Relaxed structures from a DFT study of these cases:
- a 2-atom Ru cluster on α-cristobalite SiO2(101) with 4.9 Si-H per nm²
- a single Ru adatom on α-cristobalite SiO2(101) with 4.9 Si-H per nm²
- a 3-atom Ru cluster on α-cristobalite SiO2(101) with 4.9 Si-H per nm²

They can include metastable forms and reference structures, such as a clean host or a free molecule. Learned potentials proposed many of the starting structures, and made any amorphous part.

A slab (H16O56RuSi32, net moment 2 μB), relaxed in r2SCAN+rVV10 with the first 40 atoms held:
105
Lattice="12.8567 0 0 -2.0524 12.6918 0 0 0 26.7" pbc="T T F"
H 7.08 2.814 2
H 3.353 5.987 2
H -0.375 9.16 2
H 8.755 12.333 2
H 1.73 0.184 2.474
H 10.859 3.357 2.474
H 7.132 6.53 2.474
H 3.405 9.703 2.474
O 5.86 1.102 3.332
O 2.133 4.275 3.332
O 11.262 7.448 3.332
O 7.535 10.621 3.332
Si 6.589 2.542 3.355
Si 2.862 5.715 3.355
Si -0.866 8.888 3.355
Si 8.264 12.061 3.355
Si 2.254 0.294 3.843
O 9.267 0.518 3.774
Si 11.383 3.467 3.843
O 5.539 3.691 3.774
Si 7.656 6.64 3.843
O 1.812 6.864 3.774
Si 3.929 9.813 3.843
O 10.941 10.037 3.774
O 0 2.816 3.898
O 9.129 5.989 3.898
O 5.402 9.162 3.898
O 1.675 12.335 3.898
Si 5.232 0.017 4.345
O 2.383 1.84 4.29
Si 1.505 3.19 4.345
O 11.512 5.013 4.29
Si 10.634 6.363 4.345
O 7.785 8.186 4.29
Si 6.907 9.536 4.345
O 4.058 11.359 4.29
O 7.806 2.578 4.414
O 4.078 5.75 4.414
O 0.351 8.923 4.414
O 9.48 12.096 4.414
Si 9.102 1.718 4.841
Si 1.646 8.064 4.85
Si 10.778 11.24 4.843
O 10.41 2.668 4.863
Si 5.388 4.892 4.858
O 6.673 5.865 4.856
O 2.952 9.016 4.866
O -0.774 12.192 4.865
O 5.241 0.624 5.844
O 1.521 3.817 5.837
O 10.668 7.062 5.796
O 6.914 10.143 5.845
O 8.878 1.096 6.308
O 1.417 7.48 6.341
O 10.559 10.659 6.33
O 5.302 4.303 6.36
O 9.222 5.34 7.114
Si 9.964 6.766 7.209
Si 4.654 0.399 7.329
O 0.2 2.124 7.346
Si 0.951 3.551 7.32
O 5.439 8.544 7.329
Si 6.281 9.925 7.312
O 1.829 11.667 7.374
O 8.952 7.95 7.614
O 3.635 1.597 7.699
O -0.12 4.712 7.703
O 5.304 11.154 7.68
Si 9.468 1.324 7.794
Si -1.746 10.819 7.837
O 10.925 0.628 7.911
Si 5.839 4.53 7.883
Si 1.946 7.637 7.861
O 3.402 6.964 8.012
O -0.282 10.151 7.96
O 9.652 2.886 8.111
O 7.316 3.963 8.181
O 5.858 6.108 8.238
O 11.158 6.793 8.33
O 2.095 9.188 8.29
O -1.592 12.367 8.278
O 5.844 0.444 8.422
Si 12.427 1.025 8.359
O 2.148 3.622 8.402
Si 8.912 4.322 8.392
Si 4.921 7.413 8.372
O 7.453 9.908 8.433
Si 1.227 10.554 8.387
Si -0.401 5.91 8.738
O 8.462 0.609 8.835
Si 3.487 2.785 8.803
O 4.778 3.752 8.828
O 0.89 6.875 8.842
Si 8.796 9.073 8.778
O 10.083 10.054 8.818
Si 5.132 12.31 8.81
H 12.459 1.552 9.733
H 4.995 7.938 9.744
H 1.279 11.062 9.766
H 3.309 2.228 10.148
Ru 10.15 5.171 10.114
H -0.709 5.37 10.138
H 8.668 8.446 10.1
H 4.978 11.727 10.147
H 8.555 4.925 10.266

A slab (H16O56RuSi32, net moment 2 μB), relaxed in r2SCAN+rVV10 with the first 40 atoms held:
105
Lattice="12.8567 0 0 -2.0524 12.6918 0 0 0 26.7" pbc="T T F"
H 7.08 2.814 2
H 3.353 5.987 2
H -0.375 9.16 2
H 8.755 12.333 2
H 1.73 0.184 2.474
H 10.859 3.357 2.474
H 7.132 6.53 2.474
H 3.405 9.703 2.474
O 5.86 1.102 3.332
O 2.133 4.275 3.332
O 11.262 7.448 3.332
O 7.535 10.621 3.332
Si 6.589 2.542 3.355
Si 2.862 5.715 3.355
Si -0.866 8.888 3.355
Si 8.264 12.061 3.355
Si 2.254 0.294 3.843
O 9.267 0.518 3.774
Si 11.383 3.467 3.843
O 5.539 3.691 3.774
Si 7.656 6.64 3.843
O 1.812 6.864 3.774
Si 3.929 9.813 3.843
O 10.941 10.037 3.774
O 0 2.816 3.898
O 9.129 5.989 3.898
O 5.402 9.162 3.898
O 1.675 12.335 3.898
Si 5.232 0.017 4.345
O 2.383 1.84 4.29
Si 1.505 3.19 4.345
O 11.512 5.013 4.29
Si 10.634 6.363 4.345
O 7.785 8.186 4.29
Si 6.907 9.536 4.345
O 4.058 11.359 4.29
O 7.806 2.578 4.414
O 4.078 5.75 4.414
O 0.351 8.923 4.414
O 9.48 12.096 4.414
Si 9.1 1.719 4.843
Si 5.375 4.891 4.845
Si 1.648 8.064 4.845
O 10.406 2.673 4.868
O 6.68 5.846 4.867
O 2.955 9.015 4.87
Si 10.78 11.245 4.859
O -0.762 12.18 4.859
O 5.257 0.612 5.849
O 1.59 3.852 5.815
O 6.938 10.143 5.844
O 10.674 6.959 5.854
O 8.839 1.142 6.324
O 5.169 4.286 6.327
O 1.424 7.462 6.328
O 10.579 10.727 6.376
O 0.397 1.87 6.997
Si 1.015 3.342 7.232
O 9.317 5.217 7.274
Si 10.104 6.627 7.325
O 5.654 8.387 7.311
Si 6.395 9.826 7.33
Si 4.769 0.282 7.351
O 2.061 11.494 7.386
O 11.02 0.615 7.686
O -0.148 4.419 7.671
Si 9.543 1.237 7.775
O 3.677 1.382 7.81
Si 5.763 4.399 7.825
Si 2.017 7.523 7.827
O 9.119 7.801 7.807
O 5.348 10.967 7.783
O 7.23 3.727 7.909
O 3.514 6.927 7.881
O -0.212 10.241 7.923
Si -1.695 10.883 7.884
Si 12.475 1.117 8.277
O 9.655 2.788 8.266
O 2.183 3.454 8.35
Si 8.74 4.125 8.328
O 5.902 5.944 8.284
Si 5.023 7.304 8.338
O 6.007 0.389 8.387
O 11.315 6.526 8.411
O 2.056 9.035 8.385
O 7.607 9.842 8.398
Si 1.31 10.477 8.406
O -1.612 12.397 8.442
Si -0.234 5.647 8.731
O 8.625 0.418 8.822
Si 3.492 2.623 8.837
O 4.777 3.606 8.824
O 1.073 6.581 8.76
Si 5.238 12.198 8.838
Si 8.93 9.029 8.857
O 10.213 10.003 8.855
Ru 12.258 2.886 9.722
H 8.802 4.675 9.692
H 5.044 7.841 9.707
H 1.372 11.013 9.774
H 11.81 1.379 10.102
H -0.36 4.979 10.083
H 3.289 2.153 10.211
H 8.742 8.513 10.216
H 5.043 11.7 10.204

A slab (H16O56RuSi32, net moment 2 μB), relaxed in r2SCAN+rVV10 with the first 40 atoms held:
105
Lattice="12.8567 0 0 -2.0524 12.6918 0 0 0 26.7" pbc="T T F"
H 7.08 2.814 2
H 3.353 5.987 2
H -0.375 9.16 2
H 8.755 12.333 2
H 1.73 0.184 2.474
H 10.859 3.357 2.474
H 7.132 6.53 2.474
H 3.405 9.703 2.474
O 5.86 1.102 3.332
O 2.133 4.275 3.332
O 11.262 7.448 3.332
O 7.535 10.621 3.332
Si 6.589 2.542 3.355
Si 2.862 5.715 3.355
Si -0.866 8.888 3.355
Si 8.264 12.061 3.355
Si 2.254 0.294 3.843
O 9.267 0.518 3.774
Si 11.383 3.467 3.843
O 5.539 3.691 3.774
Si 7.656 6.64 3.843
O 1.812 6.864 3.774
Si 3.929 9.813 3.843
O 10.941 10.037 3.774
O 0 2.816 3.898
O 9.129 5.989 3.898
O 5.402 9.162 3.898
O 1.675 12.335 3.898
Si 5.232 0.017 4.345
O 2.383 1.84 4.29
Si 1.505 3.19 4.345
O 11.512 5.013 4.29
Si 10.634 6.363 4.345
O 7.785 8.186 4.29
Si 6.907 9.536 4.345
O 4.058 11.359 4.29
O 7.806 2.578 4.414
O 4.078 5.75 4.414
O 0.351 8.923 4.414
O 9.48 12.096 4.414
Si 1.649 8.067 4.843
Si 10.777 11.238 4.841
Si 9.116 1.719 4.858
O 10.401 2.692 4.857
Si 5.373 4.891 4.85
O 6.679 5.843 4.866
O 2.954 9.019 4.865
O -0.773 12.188 4.862
O 5.249 0.644 5.837
O 1.537 3.891 5.795
O 10.641 6.971 5.845
O 6.915 10.142 5.844
O 5.143 4.307 6.342
O 1.43 7.487 6.33
O 10.554 10.615 6.308
O 9.033 1.129 6.361
O 0.091 2.176 7.122
Si 0.836 3.6 7.21
Si 4.678 0.381 7.319
O 9.166 5.372 7.33
Si 10.007 6.754 7.312
Si 6.328 9.917 7.329
O 1.873 11.646 7.345
O 5.556 8.493 7.376
O -0.177 4.784 7.614
O 3.607 1.541 7.701
O 9.029 7.983 7.679
O 5.309 11.116 7.699
Si 1.982 7.649 7.838
Si -1.714 10.842 7.794
Si 9.568 1.358 7.884
Si 5.671 4.462 7.862
O -0.256 10.147 7.913
O 7.128 3.79 8.013
O 3.444 6.98 7.964
O -1.529 12.405 8.111
O 11.045 0.794 8.187
O 9.584 2.936 8.239
O 2.032 3.633 8.327
O 5.82 6.013 8.292
O 2.137 9.197 8.276
O 5.875 0.449 8.402
Si 12.644 1.15 8.394
Si 8.646 4.241 8.373
O 11.177 6.74 8.434
Si 4.954 7.38 8.39
O 7.518 9.964 8.423
Si 1.246 10.546 8.359
Si 3.322 2.738 8.737
O 8.507 0.579 8.828
O 4.617 3.698 8.844
Si -0.335 5.907 8.779
O 0.951 6.889 8.82
Si 8.859 9.138 8.809
O 10.137 10.129 8.836
Si 5.162 12.304 8.801
H 8.72 4.766 9.745
H 1.278 11.074 9.733
H 5.008 7.888 9.768
Ru 1.06 1.983 10.104
H 3.026 2.198 10.146
H -0.462 5.279 10.1
H 8.706 8.554 10.146
H 4.984 11.748 10.147
H 12.315 1.717 10.236

A slab (H16O56RuSi32), relaxed in r2SCAN+rVV10 with the first 40 atoms held:
105
Lattice="12.8567 0 0 -2.0524 12.6918 0 0 0 26.7" pbc="T T F"
H 7.08 2.814 2
H 3.353 5.987 2
H -0.375 9.16 2
H 8.755 12.333 2
H 1.73 0.184 2.474
H 10.859 3.357 2.474
H 7.132 6.53 2.474
H 3.405 9.703 2.474
O 5.86 1.102 3.332
O 2.133 4.275 3.332
O 11.262 7.448 3.332
O 7.535 10.621 3.332
Si 6.589 2.542 3.355
Si 2.862 5.715 3.355
Si -0.866 8.888 3.355
Si 8.264 12.061 3.355
Si 2.254 0.294 3.843
O 9.267 0.518 3.774
Si 11.383 3.467 3.843
O 5.539 3.691 3.774
Si 7.656 6.64 3.843
O 1.812 6.864 3.774
Si 3.929 9.813 3.843
O 10.941 10.037 3.774
O 0 2.816 3.898
O 9.129 5.989 3.898
O 5.402 9.162 3.898
O 1.675 12.335 3.898
Si 5.232 0.017 4.345
O 2.383 1.84 4.29
Si 1.505 3.19 4.345
O 11.512 5.013 4.29
Si 10.634 6.363 4.345
O 7.785 8.186 4.29
Si 6.907 9.536 4.345
O 4.058 11.359 4.29
O 7.806 2.578 4.414
O 4.078 5.75 4.414
O 0.351 8.923 4.414
O 9.48 12.096 4.414
Si 1.649 8.067 4.841
Si 10.777 11.239 4.84
Si 9.124 1.72 4.867
O 10.399 2.705 4.855
Si 5.366 4.885 4.864
O 6.676 5.837 4.868
O 2.954 9.019 4.867
O -0.771 12.187 4.863
O 1.529 3.973 5.747
O 5.247 0.644 5.833
O 10.616 6.945 5.859
O 6.892 10.118 5.856
O 1.41 7.495 6.328
O 10.549 10.624 6.309
O 9.135 1.143 6.384
O 5.101 4.302 6.355
O 0.157 2.184 7.017
Si 0.783 3.665 7.125
Si 4.678 0.402 7.321
O 9.009 5.426 7.33
Si 9.928 6.759 7.308
Si 6.301 9.916 7.346
O 5.531 8.487 7.435
O 1.909 11.646 7.388
O -0.296 4.795 7.51
O 3.563 1.539 7.646
O 9.02 8.044 7.654
O 5.298 11.137 7.698
Si 1.925 7.65 7.847
Si -1.727 10.886 7.793
Si 9.621 1.43 7.924
Si 5.546 4.416 7.911
O -0.271 10.196 7.927
O 3.385 6.987 7.996
O 7.019 3.769 8.078
O -1.543 12.453 8.072
O 9.51 3.012 8.239
O 1.959 3.768 8.252
O 2.078 9.187 8.316
O 5.9 0.511 8.376
O 11.131 1.017 8.357
Si -0.077 1.249 8.372
Si 8.528 4.282 8.386
O 5.709 5.969 8.351
Si 4.897 7.37 8.433
O 7.495 9.989 8.436
Si 1.233 10.566 8.391
O 11.073 6.688 8.463
Si 3.139 2.682 8.714
Si -0.412 5.877 8.722
O 8.56 0.585 8.816
O 0.863 6.867 8.784
Si 8.849 9.179 8.805
O 10.113 10.19 8.837
Si 5.18 12.35 8.783
O 4.473 3.628 8.865
H 8.618 4.82 9.752
H 4.949 7.878 9.812
H 1.261 11.089 9.765
H 1.839 0.961 9.86
Ru 1.228 2.36 10.002
H -0.475 5.166 10.015
H 8.716 8.574 10.135
H 4.99 11.811 10.134
H 0.983 1.353 11.188

A slab (H16O56RuSi32, net moment 2 μB), relaxed in PBEsol with the first 40 atoms held:
105
Lattice="12.8567 0 0 -2.0524 12.6918 0 0 0 26.7" pbc="T T F"
H 7.08 2.814 2
H 3.353 5.987 2
H -0.375 9.16 2
H 8.755 12.333 2
H 1.73 0.184 2.474
H 10.859 3.357 2.474
H 7.132 6.53 2.474
H 3.405 9.703 2.474
O 5.86 1.102 3.332
O 2.133 4.275 3.332
O 11.262 7.448 3.332
O 7.535 10.621 3.332
Si 6.589 2.542 3.355
Si 2.862 5.715 3.355
Si -0.866 8.888 3.355
Si 8.264 12.061 3.355
Si 2.254 0.294 3.843
O 9.267 0.518 3.774
Si 11.383 3.467 3.843
O 5.539 3.691 3.774
Si 7.656 6.64 3.843
O 1.812 6.864 3.774
Si 3.929 9.813 3.843
O 10.941 10.037 3.774
O 0 2.816 3.898
O 9.129 5.989 3.898
O 5.402 9.162 3.898
O 1.675 12.335 3.898
Si 5.232 0.017 4.345
O 2.383 1.84 4.29
Si 1.505 3.19 4.345
O 11.512 5.013 4.29
Si 10.634 6.363 4.345
O 7.785 8.186 4.29
Si 6.907 9.536 4.345
O 4.058 11.359 4.29
O 7.806 2.578 4.414
O 4.078 5.75 4.414
O 0.351 8.923 4.414
O 9.48 12.096 4.414
Si 9.119 1.718 4.872
O 10.408 2.694 4.875
Si 5.373 4.887 4.871
O 6.684 5.842 4.883
Si 1.652 8.066 4.856
O 2.961 9.02 4.883
Si 10.78 11.238 4.854
O -0.766 12.191 4.881
O 5.265 0.638 5.846
O 1.526 3.911 5.792
O 10.637 6.955 5.862
O 6.911 10.125 5.862
O 10.554 10.644 6.342
O 9.054 1.137 6.389
O 5.13 4.311 6.373
O 1.423 7.5 6.356
O 0.105 2.192 7.154
Si 0.84 3.635 7.224
Si 4.688 0.377 7.335
Si 9.986 6.74 7.331
O 9.124 5.364 7.353
O 5.565 8.456 7.42
Si 6.325 9.893 7.357
O 1.888 11.63 7.366
O -0.211 4.796 7.621
O 3.601 1.536 7.684
O 9.013 7.988 7.682
O 5.294 11.092 7.723
Si -1.71 10.845 7.839
Si 9.577 1.367 7.925
Si 5.626 4.427 7.92
Si 1.969 7.654 7.876
O 3.426 6.965 8.008
O -0.252 10.143 7.954
O 7.096 3.757 8.065
O -1.508 12.408 8.207
O 11.071 0.829 8.257
O 9.572 2.945 8.309
O 2.054 3.729 8.321
O 2.144 9.197 8.347
O 5.885 0.455 8.428
Si -0.176 1.171 8.424
Si 8.609 4.245 8.424
O 5.788 5.976 8.387
Si 1.253 10.555 8.41
O 11.139 6.733 8.481
Si 4.939 7.363 8.455
O 7.514 9.968 8.463
Si 3.255 2.689 8.774
Si -0.358 5.904 8.812
Si 8.856 9.126 8.84
Si 5.166 12.288 8.831
O 8.531 0.55 8.864
O 4.583 3.637 8.902
O 0.924 6.899 8.861
O 10.138 10.125 8.882
H 8.684 4.791 9.8
H 4.987 7.894 9.838
H 1.28 11.104 9.788
H 12.491 1.882 10.015
Ru 1.318 2.009 10.053
H -0.476 5.259 10.14
H 8.707 8.527 10.184
H 4.983 11.738 10.192
H 3.087 2.119 10.303

A slab (H16O56RuSi32, net moment 2 μB), relaxed in rev-vdW-DF2 with the first 40 atoms held:
105
Lattice="12.8567 0 0 -2.0524 12.6918 0 0 0 26.7" pbc="T T F"
H 7.08 2.814 2
H 3.353 5.987 2
H -0.375 9.16 2
H 8.755 12.333 2
H 1.73 0.184 2.474
H 10.859 3.357 2.474
H 7.132 6.53 2.474
H 3.405 9.703 2.474
O 5.86 1.102 3.332
O 2.133 4.275 3.332
O 11.262 7.448 3.332
O 7.535 10.621 3.332
Si 6.589 2.542 3.355
Si 2.862 5.715 3.355
Si -0.866 8.888 3.355
Si 8.264 12.061 3.355
Si 2.254 0.294 3.843
O 9.267 0.518 3.774
Si 11.383 3.467 3.843
O 5.539 3.691 3.774
Si 7.656 6.64 3.843
O 1.812 6.864 3.774
Si 3.929 9.813 3.843
O 10.941 10.037 3.774
O 0 2.816 3.898
O 9.129 5.989 3.898
O 5.402 9.162 3.898
O 1.675 12.335 3.898
Si 5.232 0.017 4.345
O 2.383 1.84 4.29
Si 1.505 3.19 4.345
O 11.512 5.013 4.29
Si 10.634 6.363 4.345
O 7.785 8.186 4.29
Si 6.907 9.536 4.345
O 4.058 11.359 4.29
O 7.806 2.578 4.414
O 4.078 5.75 4.414
O 0.351 8.923 4.414
O 9.48 12.096 4.414
Si 9.117 1.715 4.878
O 10.41 2.693 4.885
Si 5.374 4.887 4.87
O 6.687 5.844 4.894
Si 1.65 8.063 4.863
O 2.962 9.02 4.893
Si 10.778 11.233 4.861
O -0.765 12.188 4.89
O 5.253 0.649 5.849
O 1.536 3.894 5.809
O 10.642 6.976 5.857
O 6.917 10.148 5.856
O 10.54 10.603 6.334
O 9.025 1.115 6.389
O 5.13 4.294 6.368
O 1.418 7.474 6.357
O 0.085 2.156 7.138
Si 0.82 3.598 7.227
Si 4.662 0.374 7.333
O 9.153 5.349 7.331
Si 9.989 6.747 7.326
Si 6.312 9.91 7.344
O 1.86 11.624 7.346
O 5.546 8.469 7.377
O -0.215 4.779 7.627
O 3.57 1.534 7.706
O 8.99 7.974 7.691
O 5.272 11.106 7.712
Si -1.714 10.817 7.831
Si 9.568 1.337 7.923
Si 5.666 4.437 7.901
Si 1.98 7.628 7.874
O -0.257 10.095 7.946
O 7.125 3.743 8.046
O 3.442 6.932 7.998
O 11.049 0.751 8.229
O -1.495 12.385 8.159
O 9.608 2.923 8.293
O 5.841 5.993 8.345
O 2.162 9.181 8.325
O 5.847 0.451 8.445
Si 12.653 1.134 8.431
O 2.009 3.649 8.371
Si 8.646 4.227 8.408
Si 4.956 7.364 8.425
Si 1.248 10.53 8.393
O 11.148 6.744 8.476
O 7.49 9.967 8.467
Si 3.293 2.719 8.777
Si -0.361 5.894 8.818
Si 8.834 9.121 8.849
Si 5.138 12.288 8.84
O 8.498 0.561 8.877
O 4.605 3.677 8.895
O 0.94 6.874 8.87
O 10.127 10.111 8.885
H 8.715 4.777 9.778
H 5.01 7.896 9.803
H 1.279 11.079 9.767
Ru 1.062 1.981 10.15
H -0.494 5.253 10.141
H 3.014 2.17 10.199
H 8.677 8.524 10.189
H 4.956 11.718 10.189
H 12.302 1.749 10.284

A slab (H16O56Ru2Si32, net moment 2 μB), relaxed in r2SCAN+rVV10 with the first 40 atoms held:
106
Lattice="12.8567 0 0 -2.0524 12.6918 0 0 0 26.7" pbc="T T F"
H 7.08 2.814 2
H 3.353 5.987 2
H -0.375 9.16 2
H 8.755 12.333 2
H 1.73 0.184 2.474
H 10.859 3.357 2.474
H 7.132 6.53 2.474
H 3.405 9.703 2.474
O 5.86 1.102 3.332
O 2.133 4.275 3.332
O 11.262 7.448 3.332
O 7.535 10.621 3.332
Si 6.589 2.542 3.355
Si 2.862 5.715 3.355
Si -0.866 8.888 3.355
Si 8.264 12.061 3.355
Si 2.254 0.294 3.843
O 9.267 0.518 3.774
Si 11.383 3.467 3.843
O 5.539 3.691 3.774
Si 7.656 6.64 3.843
O 1.812 6.864 3.774
Si 3.929 9.813 3.843
O 10.941 10.037 3.774
O 0 2.816 3.898
O 9.129 5.989 3.898
O 5.402 9.162 3.898
O 1.675 12.335 3.898
Si 5.232 0.017 4.345
O 2.383 1.84 4.29
Si 1.505 3.19 4.345
O 11.512 5.013 4.29
Si 10.634 6.363 4.345
O 7.785 8.186 4.29
Si 6.907 9.536 4.345
O 4.058 11.359 4.29
O 7.806 2.578 4.414
O 4.078 5.75 4.414
O 0.351 8.923 4.414
O 9.48 12.096 4.414
Si 9.106 1.724 4.85
Si 1.65 8.068 4.841
O 10.416 2.667 4.863
Si 5.382 4.899 4.85
O 6.679 5.856 4.86
O 2.952 9.023 4.866
Si 10.771 11.231 4.863
O -0.776 12.185 4.867
O 10.808 6.987 5.815
O 6.892 10.168 5.83
O 5.224 0.613 5.852
O 1.495 3.781 5.854
O 1.465 7.469 6.328
O 10.517 10.647 6.348
O 8.879 1.193 6.353
O 5.202 4.383 6.371
O 9.156 5.321 6.986
Si 9.947 6.723 7.143
Si 4.582 0.415 7.321
Si 0.894 3.523 7.329
O 9.003 8.011 7.309
O 5.373 8.603 7.309
Si 6.267 9.968 7.299
O 0.178 2.074 7.392
O 1.669 11.732 7.354
O 3.628 1.676 7.666
O -0.171 4.702 7.685
O 5.324 11.22 7.674
Si 9.393 1.458 7.867
Si 5.73 4.59 7.888
Si 1.918 7.696 7.857
Si 10.973 10.723 7.902
O 10.83 0.749 8.049
O -0.378 10.133 8.021
O 7.188 3.97 8.115
O 3.376 7.04 8.132
O 9.568 3.021 8.232
O 2.046 9.259 8.239
Si 8.742 4.438 8.339
O 5.85 6.174 8.304
O 5.738 0.394 8.45
Si 12.372 1.013 8.44
O 2.072 3.627 8.433
O 11.016 6.629 8.416
Si 4.905 7.499 8.391
O 7.444 9.881 8.394
Si 1.128 10.595 8.381
O -1.788 12.273 8.373
Si 8.687 8.843 8.703
Si 3.429 2.816 8.808
Si -0.406 5.892 8.752
O 0.809 6.952 8.779
O 9.992 9.848 8.849
Si 5.083 12.35 8.817
O 8.331 0.744 8.853
O 4.669 3.857 8.856
H 12.505 1.556 9.801
H 5.106 8.036 9.759
H 1.225 11.097 9.759
H 3.289 2.215 10.137
H -0.601 5.354 10.115
Ru 9.501 5.776 10.057
Ru 7.812 7.236 10.107
H 4.972 11.74 10.146
H 8.603 4.959 11.086
H 8.569 7.985 11.265

A slab (H16O56Ru2Si32, net moment 2 μB), relaxed in r2SCAN+rVV10 with the first 40 atoms held:
106
Lattice="12.8567 0 0 -2.0524 12.6918 0 0 0 26.7" pbc="T T F"
H 7.08 2.814 2
H 3.353 5.987 2
H -0.375 9.16 2
H 8.755 12.333 2
H 1.73 0.184 2.474
H 10.859 3.357 2.474
H 7.132 6.53 2.474
H 3.405 9.703 2.474
O 5.86 1.102 3.332
O 2.133 4.275 3.332
O 11.262 7.448 3.332
O 7.535 10.621 3.332
Si 6.589 2.542 3.355
Si 2.862 5.715 3.355
Si -0.866 8.888 3.355
Si 8.264 12.061 3.355
Si 2.254 0.294 3.843
O 9.267 0.518 3.774
Si 11.383 3.467 3.843
O 5.539 3.691 3.774
Si 7.656 6.64 3.843
O 1.812 6.864 3.774
Si 3.929 9.813 3.843
O 10.941 10.037 3.774
O 0 2.816 3.898
O 9.129 5.989 3.898
O 5.402 9.162 3.898
O 1.675 12.335 3.898
Si 5.232 0.017 4.345
O 2.383 1.84 4.29
Si 1.505 3.19 4.345
O 11.512 5.013 4.29
Si 10.634 6.363 4.345
O 7.785 8.186 4.29
Si 6.907 9.536 4.345
O 4.058 11.359 4.29
O 7.806 2.578 4.414
O 4.078 5.75 4.414
O 0.351 8.923 4.414
O 9.48 12.096 4.414
Si 9.104 1.726 4.847
Si 10.779 11.241 4.844
O 10.417 2.665 4.865
Si 5.385 4.893 4.855
O 6.675 5.862 4.86
Si 1.642 8.059 4.861
O 2.95 9.014 4.867
O -0.772 12.192 4.869
O 1.584 3.797 5.831
O 10.692 7.058 5.798
O 5.221 0.613 5.851
O 6.902 10.123 5.858
O 1.392 7.475 6.347
O 10.544 10.679 6.337
O 8.87 1.191 6.35
O 5.275 4.304 6.354
O 9.251 5.274 7.046
Si 9.974 6.717 7.191
Si 4.617 0.386 7.332
O 0.147 2.156 7.312
Si 0.918 3.586 7.278
O 5.339 8.555 7.318
Si 6.237 9.902 7.314
O 1.802 11.646 7.385
O -0.119 4.801 7.502
O 8.923 7.89 7.569
O 3.594 1.586 7.701
O 5.319 11.174 7.687
Si 9.426 1.397 7.853
Si 5.775 4.546 7.883
Si 1.851 7.591 7.897
Si 11.062 10.838 7.856
O 10.876 0.689 7.972
O -0.333 10.187 8.015
O 3.326 6.941 8.052
O 7.26 3.986 8.181
O 5.798 6.125 8.237
O 9.634 2.944 8.283
O 2.012 9.15 8.323
O -1.671 12.389 8.315
O 5.805 0.432 8.43
Si 12.395 1.077 8.352
O 2.071 3.606 8.417
Si 8.839 4.385 8.397
O 11.095 6.754 8.38
Si 4.84 7.421 8.375
Si 1.195 10.544 8.415
O 7.395 9.808 8.452
Si 8.77 9.01 8.735
Si 3.427 2.782 8.797
O 4.713 3.761 8.817
Si -0.462 5.77 8.791
O 10.016 10.037 8.799
Si 5.105 12.321 8.819
O 8.407 0.657 8.861
O 0.801 6.821 8.865
H 12.452 1.669 9.714
H 4.943 7.957 9.74
H 1.281 11.067 9.786
H 8.695 8.319 10.045
H 3.262 2.225 10.144
Ru 9.683 5.719 10.091
H 4.959 11.726 10.151
Ru 11.457 4.413 10.381
H 8.772 4.955 11.145
H -0.826 5.406 11.454

A slab (H16O56Ru2Si32, net moment 2 μB), relaxed in r2SCAN+rVV10 with the first 40 atoms held:
106
Lattice="12.8567 0 0 -2.0524 12.6918 0 0 0 26.7" pbc="T T F"
H 7.08 2.814 2
H 3.353 5.987 2
H -0.375 9.16 2
H 8.755 12.333 2
H 1.73 0.184 2.474
H 10.859 3.357 2.474
H 7.132 6.53 2.474
H 3.405 9.703 2.474
O 5.86 1.102 3.332
O 2.133 4.275 3.332
O 11.262 7.448 3.332
O 7.535 10.621 3.332
Si 6.589 2.542 3.355
Si 2.862 5.715 3.355
Si -0.866 8.888 3.355
Si 8.264 12.061 3.355
Si 2.254 0.294 3.843
O 9.267 0.518 3.774
Si 11.383 3.467 3.843
O 5.539 3.691 3.774
Si 7.656 6.64 3.843
O 1.812 6.864 3.774
Si 3.929 9.813 3.843
O 10.941 10.037 3.774
O 0 2.816 3.898
O 9.129 5.989 3.898
O 5.402 9.162 3.898
O 1.675 12.335 3.898
Si 5.232 0.017 4.345
O 2.383 1.84 4.29
Si 1.505 3.19 4.345
O 11.512 5.013 4.29
Si 10.634 6.363 4.345
O 7.785 8.186 4.29
Si 6.907 9.536 4.345
O 4.058 11.359 4.29
O 7.806 2.578 4.414
O 4.078 5.75 4.414
O 0.351 8.923 4.414
O 9.48 12.096 4.414
Si 9.105 1.723 4.841
Si 1.651 8.07 4.849
Si 10.784 11.246 4.85
O 10.407 2.677 4.865
Si 5.368 4.885 4.863
O 6.678 5.839 4.866
O 2.961 9.013 4.862
O -0.776 12.201 4.859
O 5.408 0.641 5.814
O 1.489 3.824 5.828
O 10.624 6.958 5.852
O 6.894 10.127 5.854
O 8.921 1.123 6.328
O 5.113 4.302 6.347
O 1.426 7.537 6.351
O 10.6 10.738 6.373
O 1.704 11.669 6.983
Si 4.547 0.38 7.141
O 3.599 1.666 7.302
O -0.03 2.258 7.307
Si 0.862 3.625 7.297
Si 9.982 6.763 7.321
Si 6.294 9.87 7.33
O 9.121 5.388 7.359
O 5.581 8.419 7.396
O -0.084 4.874 7.671
O 9.03 8.025 7.665
O 5.227 11.047 7.687
Si 9.371 1.35 7.858
Si 5.567 4.374 7.902
Si 1.939 7.803 7.864
Si -1.725 10.94 7.889
O 7.074 3.787 8.021
O 3.376 7.094 8.049
O 10.831 0.697 8.134
O -0.267 10.316 8.105
O 9.497 2.913 8.241
O 2.112 9.366 8.228
Si 1.288 10.784 8.334
O -1.599 12.524 8.313
O 5.613 0.289 8.415
Si 12.359 1.157 8.392
O 2.04 3.539 8.391
Si 8.58 4.248 8.383
O 5.662 5.925 8.375
O 11.139 6.743 8.45
Si 4.917 7.358 8.442
O 7.474 9.976 8.432
Si 3.279 2.496 8.696
O 8.264 0.602 8.778
O 4.587 3.498 8.847
Si -0.321 6.005 8.815
O 0.876 7.089 8.85
Si 8.831 9.165 8.807
Si 4.992 12.239 8.752
O 10.07 10.207 8.856
H 12.564 1.698 9.759
H 8.675 4.749 9.762
H 5.051 7.9 9.803
Ru 2.381 0.883 10.081
H -0.431 5.393 10.143
H 8.692 8.564 10.137
H 4.797 11.701 10.117
Ru 2.026 12.12 10.058
H 1.123 11.297 11.075
H 3.126 1.626 11.252
